Relaxed point defects in Mg4ZnO5 (C2/m)

Each is one defect in a periodic cell, named by the atoms that it adds and removes. Nearby atoms may have rearranged, and its site needn't be the most stable one. Unless it was free, the lattice is the bulk crystal's, which may come from another functional.

F in place of one O atom (FMg40O49Zn10, charge -1), loosely relaxed in r2SCAN:
100
Lattice="-9.89 0 -0.0006 1.3446 7.4607 6.355 -1.3446 7.4607 -6.355" pbc="T T T"
Zn -11.22 7.461 -6.348
F -8.208 7.462 -5.373
Mg -4.057 7.461 -5.112
O -5.342 5.945 -4.358
O -10.441 7.461 -4.37
O -5.343 8.976 -4.358
Mg -1.841 5.969 -3.801
Mg -6.723 7.461 -3.835
Mg -1.841 8.953 -3.801
O -3.137 4.463 -3.167
O -8.101 5.956 -3.163
O -3.158 7.461 -3.156
O -8.101 8.966 -3.162
O -3.138 10.458 -3.167
Mg -9.422 4.461 -2.514
Mg -4.483 5.963 -2.514
Mg -9.438 7.461 -2.537
Mg -4.484 8.959 -2.513
Mg -9.423 10.46 -2.514
O -0.882 2.983 -1.939
O -5.846 4.47 -1.921
O -0.904 5.957 -1.918
O -5.857 7.461 -1.919
O -0.905 8.965 -1.917
O -5.846 10.451 -1.922
O -0.882 11.938 -1.938
Mg -7.143 2.964 -1.273
Mg -2.239 4.463 -1.273
Mg -7.173 5.961 -1.277
Mg -2.233 7.46 -1.273
Mg -7.173 8.96 -1.277
Mg -2.24 10.46 -1.272
Mg -7.144 11.957 -1.273
O -3.556 2.953 -0.661
O -3.555 5.959 -0.656
O -8.503 7.461 -0.656
O -3.554 8.962 -0.655
O -3.557 11.97 -0.66
O -8.482 1.492 -0.648
O -8.505 4.469 -0.649
O -8.505 10.452 -0.649
O -8.482 13.43 -0.648
Zn -4.886 1.247 -0.045
Zn -0.005 2.991 -0.006
Zn -4.951 4.408 -0.003
Zn -9.889 5.966 -0.005
Zn -4.942 7.46 -0.009
Zn -9.888 8.955 -0.004
Zn -4.951 10.511 -0.004
Zn -0.005 11.931 -0.006
Zn -4.889 13.668 -0.045
O -1.388 4.471 0.64
O -6.333 5.969 0.638
O -1.379 7.461 0.637
O -6.333 8.953 0.639
O -1.388 10.451 0.64
O -1.356 1.514 0.66
O -6.37 2.993 0.669
O -6.368 11.93 0.667
O -1.356 13.408 0.66
Mg -7.767 1.605 1.325
Mg -2.724 2.968 1.267
Mg -7.656 4.492 1.271
Mg -2.713 5.962 1.258
Mg -7.65 7.461 1.264
Mg -2.713 8.959 1.259
Mg -7.655 10.431 1.271
Mg -2.724 11.953 1.267
Mg -7.767 13.318 1.324
O -4.037 4.463 1.899
O -8.979 5.97 1.914
O -4.024 7.46 1.892
O -8.978 8.953 1.914
O -4.037 10.458 1.9
O -9.018 3.016 1.953
O -9.018 11.906 1.953
Mg -5.4 2.971 2.51
Mg -0.464 4.481 2.52
Mg -5.393 5.963 2.492
Mg -0.443 7.461 2.52
Mg -5.392 8.958 2.492
Mg -0.465 10.44 2.52
Mg -5.4 11.95 2.51
O -1.777 5.958 3.133
O -1.776 8.962 3.134
O -6.748 4.476 3.171
O -6.72 7.461 3.153
O -6.747 10.446 3.17
Mg -3.136 4.487 3.816
Mg -8.045 5.975 3.812
Mg -3.102 7.46 3.821
Mg -8.045 8.947 3.812
Mg -3.135 10.434 3.816
O -4.51 5.936 4.313
O -4.509 8.985 4.314
O 0.543 7.461 4.382
Mg -0.812 5.952 5.046
Mg -0.812 8.97 5.047
Mg -5.77 7.461 5.051
O -1.902 7.462 5.555
